Relaxed structures from a DFT study of an O vacancy near the interface of amorphous HfO2 on amorphous InGaZnO4

They can include metastable forms and reference structures, such as a clean host or a free molecule. Learned potentials proposed many of the starting structures, and made any amorphous part.

A periodic cell (Ga40Hf80In40O319Zn40), relaxed in HSE06:
519
Lattice="11 11 0 -11 11 0 0 0 26.3517" pbc="T T T"
O -4.939 8.418 0.109
O 6.052 8.442 0.107
O -3.097 12.093 0.066
O 7.921 12.094 0.062
In -9.281 9.333 0.251
In 1.7 9.343 0.255
O 4.35 5.756 0.432
O 4.368 16.726 0.415
O -5.793 11.086 0.492
O 5.182 11.124 0.494
Ga 0.844 4.336 0.715
O -7.562 8.294 0.653
O 3.42 8.309 0.669
Ga 0.842 15.332 0.721
In -1.387 2.094 0.935
O -0.625 5.611 0.883
In -1.427 13.116 0.933
O -0.614 16.611 0.875
Zn -5.77 13.028 1.007
Zn 5.207 13.057 1.016
O 0.17 7.982 1.137
O 0.208 18.971 1.132
O -3.339 9.811 1.524
O 7.683 9.802 1.509
Zn -4.042 7.446 1.555
Zn 6.976 7.498 1.573
O -3.821 5.396 1.678
O -3.813 16.429 1.673
In -6.14 9.565 1.826
In 4.837 9.584 1.807
In -1.316 9.504 1.883
O -10.249 10.292 1.876
O 0.721 10.31 1.877
In -9.11 12.03 1.929
In 1.878 12.054 1.924
In -1.287 20.529 1.887
O 0.744 2.827 1.984
O 1.833 5.378 1.968
Zn 7.261 11.609 2.041
O 0.727 13.836 1.993
O 1.844 16.366 1.974
Zn -3.745 11.593 2.122
In 3.625 17.623 2.146
Ga -2.008 5.497 2.229
In 3.623 6.634 2.197
O -7.356 13.142 2.216
O 3.63 13.183 2.228
Ga -1.999 16.524 2.22
O -2.257 7.435 2.332
O -2.222 18.456 2.315
O -4.416 13.411 2.4
O 6.588 13.419 2.39
Ga 0.635 6.766 2.467
Ga 0.662 17.771 2.477
O -1.768 14.69 2.637
O -1.762 3.66 2.657
O -1.789 11.93 2.734
O 9.254 11.875 2.691
O -5.654 7.734 2.759
O 5.357 7.766 2.759
O -7.781 10.434 2.823
O 3.198 10.469 2.82
Zn 2.949 3.791 2.861
Zn 2.961 14.822 2.917
Zn -4.802 15.225 2.894
Zn 6.19 15.214 2.941
O 1.962 7.843 3.108
O 2.008 18.817 3.13
O 4.503 4.904 3.436
O 5.856 10.847 3.394
O -5.141 10.82 3.481
O 4.511 15.959 3.498
O -0.546 5.927 3.638
Ga -9.332 9.611 3.607
Ga 1.637 9.637 3.567
O -0.527 16.933 3.634
Zn -6.765 11.919 3.724
Zn 4.248 11.947 3.713
In 0.099 3.842 3.808
Zn 8.144 13.428 3.84
Zn -2.843 13.473 3.847
In 0.088 14.845 3.809
O -0.772 9.291 3.944
O -0.689 20.283 3.943
O -9.759 11.59 4.124
O 1.184 11.612 4.118
O -3.347 5.937 4.529
In -1.93 7.585 4.533
O -3.321 16.98 4.526
In -1.879 18.593 4.528
O 2.003 4.018 4.55
In -0.848 11.355 4.628
In 10.209 11.361 4.618
O 1.984 15.041 4.587
In -5.219 7.091 4.693
In 5.812 7.197 4.718
Ga 6.848 10.383 4.843
O 3.694 6.886 4.895
O 7.293 8.653 4.971
Ga -4.214 10.327 4.966
O 6.772 14.248 5.036
O -4.21 14.272 5.049
O -3.787 8.583 5.051
O 3.709 17.895 5.068
O -0.738 2.611 5.225
O 8.188 11.66 5.25
O -0.826 13.641 5.21
O -2.855 11.592 5.336
O 2.057 9.454 5.415
O -7.235 12.653 5.432
O 3.736 12.699 5.406
In 3.638 4.887 5.483
O -8.906 9.445 5.465
In 3.599 15.876 5.577
Ga -3.743 4.776 5.91
Ga -3.733 15.822 5.902
Ga 3.01 8.044 6.102
In -8.99 11.628 6.137
In 2.008 11.619 6.088
Zn 5.429 13.144 6.086
Zn -5.559 13.175 6.061
O -5.363 5.576 6.322
O 5.653 5.654 6.271
Ga -7.978 8.071 6.253
O 5.981 11.084 6.326
O -1.13 7.5 6.481
O -0.078 10.713 6.523
O -5.016 11.024 6.509
O -1.098 18.495 6.476
O -0.038 21.727 6.521
O 4.748 8.488 6.709
Zn 0.373 8.774 6.755
Zn 0.373 19.786 6.782
Ga -0.334 3.02 6.981
O -6.291 8.515 6.968
Ga -0.413 14.037 6.968
Ga 7.742 11.955 7.101
Ga -3.285 11.96 7.159
O 1.803 7.437 7.325
O -2.657 4.842 7.393
O 0.07 4.758 7.401
O 0.047 15.748 7.425
O -2.674 15.866 7.41
O 1.773 18.424 7.414
O 3.309 4.59 7.475
Ga 4.876 10.15 7.472
Ga -1.251 6.064 7.579
O 0.973 12.905 7.606
O 3.266 15.509 7.583
Ga -1.26 17.082 7.596
O 1.002 1.898 7.697
Zn -5.452 6.926 7.735
Zn 5.571 6.987 7.71
Ga -6.188 10.196 7.661
O 3.132 10.716 7.69
O 6.483 13.231 7.716
O -4.542 13.277 7.713
O -1.798 2.149 7.785
O -7.935 10.746 7.774
O -1.833 13.128 7.804
Zn 1.734 5.616 8.03
O 8.454 10.575 8.088
Zn 1.702 16.597 8.104
O -2.618 10.606 8.243
In -0.603 11.372 8.454
In 10.383 11.381 8.461
O -3.764 7.149 8.654
O 7.199 7.272 8.689
O 0.605 9.515 8.844
In -3.181 3.43 8.943
O 0.594 20.569 8.908
O 5.752 10.399 9.036
In -3.237 14.469 9.006
Ga 4.185 4.582 9.166
O 4.504 6.48 9.231
Ga 2.383 10.004 9.247
Zn 2.038 13.243 9.153
O -0.756 6.662 9.316
In -3.225 8.981 9.253
In 7.547 9.181 9.282
O -5.544 10.664 9.344
Zn -5.622 12.649 9.347
Ga 4.195 15.498 9.263
O 4.526 17.387 9.3
O -0.738 17.662 9.326
Zn 1.951 2.238 9.388
Ga -8.67 10.083 9.354
Zn 5.545 12.372 9.475
O 3.948 13.655 9.532
O -7.176 13.777 9.493
O -4.948 15.475 9.892
O 2.389 5.416 10.02
O -7.456 8.837 9.973
O 3.636 8.917 10.003
O 6.116 15.428 10.011
Ga -0.029 8.28 10.072
O 2.367 16.37 10.101
Ga -0.115 19.325 10.088
O 2.159 11.468 10.268
O -3.929 12.895 10.315
O 7.237 12.914 10.295
O 10.171 11.806 10.448
O -0.904 11.893 10.411
In 6.322 6.54 10.531
Ga 3.175 7.139 10.518
O -8.666 11.527 10.46
O -1.856 14.91 10.505
Ga 3.106 18.079 10.539
O -2.02 3.985 10.643
In -4.663 6.505 10.553
O -1.641 8.968 10.641
O -1.752 19.969 10.614
Ga -1.373 5.697 10.791
Ga -1.35 16.655 10.761
O 0.9 2.889 10.918
O -4.498 8.674 10.903
Ga -6.052 9.667 10.879
O 1.393 13.732 10.952
O 1.438 7.885 11.091
O 6.466 8.735 11.086
Ga 4.915 9.824 11.116
O 1.365 18.858 11.09
In -2.682 11.625 11.325
O 5.04 11.652 11.304
In 8.406 11.663 11.414
Ga 1.661 4.43 11.504
O -2.813 6.464 11.604
Zn 0.67 11.641 11.558
In 3.407 12.852 11.567
O -2.83 17.351 11.589
Zn -10.233 11.636 11.658
Zn 6.868 14.336 11.731
Ga 1.699 15.385 11.652
O 4.53 6.704 11.848
O 0.045 5.352 11.898
O -6.485 6.812 11.9
In -7.072 12.798 11.885
Zn -4.635 13.969 11.902
O -0.002 16.188 11.919
O 3.522 14.951 12.101
O 3.319 3.942 12.186
In -0.938 3.239 12.38
In -1.221 14.212 12.431
In -2.457 19.393 12.534
In -2.335 8.437 12.604
O 0.339 9.962 12.559
O 0.294 20.929 12.566
O -6.442 9.837 12.653
O 4.231 9.403 12.795
Ga 4.364 5.218 12.89
O -3.081 13.112 12.885
O 7.952 13.137 12.914
Ga 4.47 16.259 12.879
Ga 1.091 8.334 12.976
O -2.99 10.46 12.957
O 8.112 10.46 13.028
Ga 1.014 19.3 12.963
O -4.917 15.479 13.141
O 6.188 15.553 13.126
O -0.249 1.51 13.246
O -0.209 12.598 13.186
O -8.404 12.002 13.287
O 2.666 12.039 13.325
O -0.582 7.532 13.407
Zn -5.422 8.41 13.433
O -0.636 18.46 13.364
O 2.024 6.712 13.481
Zn 5.503 8.222 13.494
O 1.998 17.696 13.455
O 1.038 3.876 13.613
O 1.236 14.936 13.594
Zn -3.291 16.705 13.634
Zn -3.23 5.787 13.689
O -3.779 7.634 13.794
O 7.194 7.55 13.797
O -1.602 4.599 13.934
Zn 10.232 10.675 13.936
Zn -0.617 10.741 13.968
O -1.609 15.569 13.971
Hf 0.235 5.725 14.12
Zn -7.73 10.32 14.105
Hf 0.215 16.703 14.117
Zn 3.291 10.337 14.159
Hf 1.406 2.103 14.472
Hf 1.45 13.146 14.458
Hf -3.559 11.932 14.621
Hf 7.438 11.976 14.627
O 4.241 5.533 14.725
O 4.261 16.521 14.71
O 1.906 19.878 14.684
O 1.863 8.874 14.759
O -5.344 13.251 15.087
O 5.667 13.265 15.072
O -6.301 8.27 15.2
Hf 2.995 18.134 15.248
Hf 2.99 7.149 15.292
O 4.719 8.217 15.34
O -1.99 10.875 15.333
O 8.96 10.872 15.405
Hf -5.358 15.234 15.398
Hf 5.676 15.24 15.386
O -10.327 11.299 15.526
O 0.692 11.323 15.513
O -3.647 5.196 15.648
O -3.658 16.142 15.612
O -4.883 10.822 15.722
O 6.089 10.841 15.731
O -2.553 13.329 15.707
O 8.446 13.351 15.726
O 1.648 5.661 15.831
O -8.12 13.611 15.836
O 1.642 16.672 15.817
O -0.802 6.009 15.895
O 2.89 13.625 15.852
O 0.114 13.791 15.93
O -0.809 16.991 15.899
O 0.115 2.765 15.973
O -7.619 10.727 16.029
O 3.361 10.748 16.07
Hf -1.813 4.266 16.162
Hf -1.834 15.26 16.179
Hf -6.476 12.261 16.53
Hf 4.537 12.271 16.529
Hf -0.995 1.137 16.576
Hf -0.984 12.159 16.558
Hf -5.181 9.025 16.736
Hf -9.672 9.734 16.705
Hf 1.319 9.739 16.725
Hf 5.843 9.052 16.786
O -3.494 8.064 16.924
O 7.514 8.052 16.934
O -0.199 8.261 17.129
O 2.411 18.873 17.107
O -0.188 19.257 17.109
O 2.395 7.862 17.154
O -5.603 15.302 17.347
O 5.405 15.281 17.322
Hf 0.583 6.405 17.431
Hf 0.586 17.399 17.423
Hf 1.758 3.351 17.473
Hf 1.767 14.348 17.481
O -0.124 4.344 17.645
O -0.118 15.334 17.648
O -5.928 7.394 17.837
O -0.511 10.607 17.801
O 10.49 10.592 17.826
O -2.689 4.619 17.934
O 5.093 7.421 17.927
O -2.701 15.633 17.943
O -5.148 12.472 18.045
O 5.859 12.476 18.05
Hf -4.247 6.103 18.133
Hf -1.958 8.761 18.132
Hf -1.952 19.755 18.129
Hf -4.269 17.116 18.179
O -1.664 1.961 18.301
O -8.728 10.28 18.333
O -1.654 12.982 18.282
O -7.525 13.283 18.251
O 3.482 13.29 18.266
O 2.262 10.265 18.363
O 2.092 5.148 18.549
O -5.881 9.907 18.495
O 5.108 9.93 18.533
O 2.099 16.153 18.54
O -3.024 10.417 18.554
O 7.964 10.396 18.563
O 1.04 2.003 18.684
O 1.045 12.976 18.658
Hf -7.452 8.506 18.997
Hf 3.545 8.512 19.029
O -2.878 7.19 19.189
Hf -5.784 14.215 19.156
Hf 5.229 14.22 19.15
O -2.878 18.196 19.205
Hf -1.174 3.757 19.287
O -0.411 6.151 19.313
Hf -1.177 14.777 19.293
O -0.413 17.14 19.31
Hf -1.321 11.415 19.633
Hf 9.678 11.402 19.646
O -5.163 5.303 19.677
O 1.673 7.784 19.709
Hf -4.681 11.252 19.735
Hf 2.566 11.849 19.687
Hf -8.441 11.851 19.684
O -5.167 16.3 19.719
O 1.673 18.779 19.674
Hf 6.315 11.255 19.75
O -1.016 8.988 19.96
O -1.015 19.96 19.967
O -4.161 13.517 20.174
O 6.843 13.52 20.182
Hf 1.371 5.775 20.364
O -6.441 12.277 20.366
O 4.564 12.281 20.378
Hf 1.375 16.773 20.358
O -2.368 4.768 20.512
O -2.369 15.78 20.527
O -6.727 7.598 20.632
O -7.995 9.924 20.599
O 3.002 9.935 20.626
O -10.466 11.165 20.608
O 0.526 11.178 20.616
O -1.281 2.186 20.742
O 0.404 4.048 20.727
O 4.262 7.604 20.673
O -1.285 13.196 20.733
O 0.417 15.041 20.716
O -6.825 14.83 20.8
O 4.18 14.835 20.787
Hf -1.747 6.672 20.897
O -2.889 11.174 20.914
O 8.11 11.168 20.921
Hf -1.744 17.688 20.905
Hf 0.794 9.132 21.04
Hf 0.804 20.122 21.024
O -5.007 9.923 21.428
O -8.726 13.002 21.39
O 2.276 13.006 21.389
O 5.991 9.928 21.451
Hf 4.663 5.727 21.603
Hf 4.669 16.728 21.578
Hf -3.465 3.567 21.746
O 0.149 7.032 21.744
Hf -3.478 14.568 21.741
O 0.164 18.031 21.736
Hf 0.383 2.248 21.872
O -3.07 7.83 21.864
Hf 0.381 13.241 21.867
O -3.081 18.829 21.869
O 2.537 5.93 21.979
O 2.546 16.939 21.967
Hf -6.809 9.233 22.239
O -4.496 5.228 22.271
Hf 4.187 9.238 22.261
Hf -6.873 13.338 22.325
Hf 4.131 13.341 22.32
O -4.499 16.224 22.296
Hf -3.093 9.78 22.384
Hf 7.905 9.777 22.389
O 2.075 8.692 22.606
O -0.929 9.561 22.576
O 2.084 19.691 22.59
O -0.923 20.556 22.571
O -2.067 5.609 22.84
O -6.954 11.231 22.842
O -2.059 16.63 22.85
O 4.048 11.243 22.855
O -4.835 13.442 22.892
O 6.172 13.446 22.896
O -5.918 7.397 23.072
O 5.083 7.403 23.098
O -2.251 2.869 23.216
O 4.14 4.29 23.22
O -2.266 13.884 23.216
O 4.142 15.291 23.203
Hf 1.53 6.964 23.437
Hf 1.536 17.967 23.433
O 0.602 0.824 23.454
O 0.414 3.397 23.53
O 0.595 11.823 23.458
O 0.405 14.395 23.524
Hf -3.755 6.737 23.555
Hf -3.754 17.736 23.567
O -2.493 11.125 24.015
O 8.518 11.117 24.019
O -3.766 8.787 24.103
O 7.253 8.779 24.112
Hf -1.314 4.42 24.322
O -7.752 13.11 24.299
O 3.251 13.128 24.305
Hf -1.311 15.424 24.322
Hf -0.606 10.418 24.377
Hf 10.411 10.41 24.367
O -7.022 9.276 24.49
O 3.967 9.29 24.507
O 0.092 6.025 24.585
O -4.882 11.34 24.598
O 6.128 11.33 24.601
Hf -3.656 12.996 24.558
Hf 7.351 12.99 24.555
O 0.097 17.028 24.578
O 2.951 6.36 24.692
O 2.956 17.352 24.687
O -5.108 5.871 24.88
O 0.614 8.643 24.903
Hf -6.874 11.243 24.87
Hf 4.13 11.259 24.882
O -5.116 16.875 24.898
O 0.632 19.637 24.894
Hf 1.2 2.065 25
Hf 1.189 13.066 25.002
Hf 3.977 4.38 25.183
O -2.502 6.399 25.229
Hf 3.964 15.361 25.163
O -2.498 17.392 25.243
Hf -6.417 7.437 25.297
Hf 4.573 7.446 25.317
O -2.82 3.66 25.501
O -2.809 14.653 25.518
Hf -0.843 7.281 25.849
Hf -3.724 10.044 25.791
Hf 7.301 10.034 25.781
O -5.475 14.113 25.774
O 5.52 14.108 25.766
O -0.177 0.786 25.928
O -0.299 3.326 25.935
O -1.705 9.252 25.889
O -0.195 11.792 25.932
O -0.3 14.325 25.934
Hf -0.83 18.279 25.855
O -1.681 20.249 25.883
O 2.231 3.704 26.002
O 2.221 14.703 26
O -8.605 11.377 26.131
O 2.38 11.391 26.136
Zn -4.216 4.789 26.239
Zn -4.188 15.81 26.238
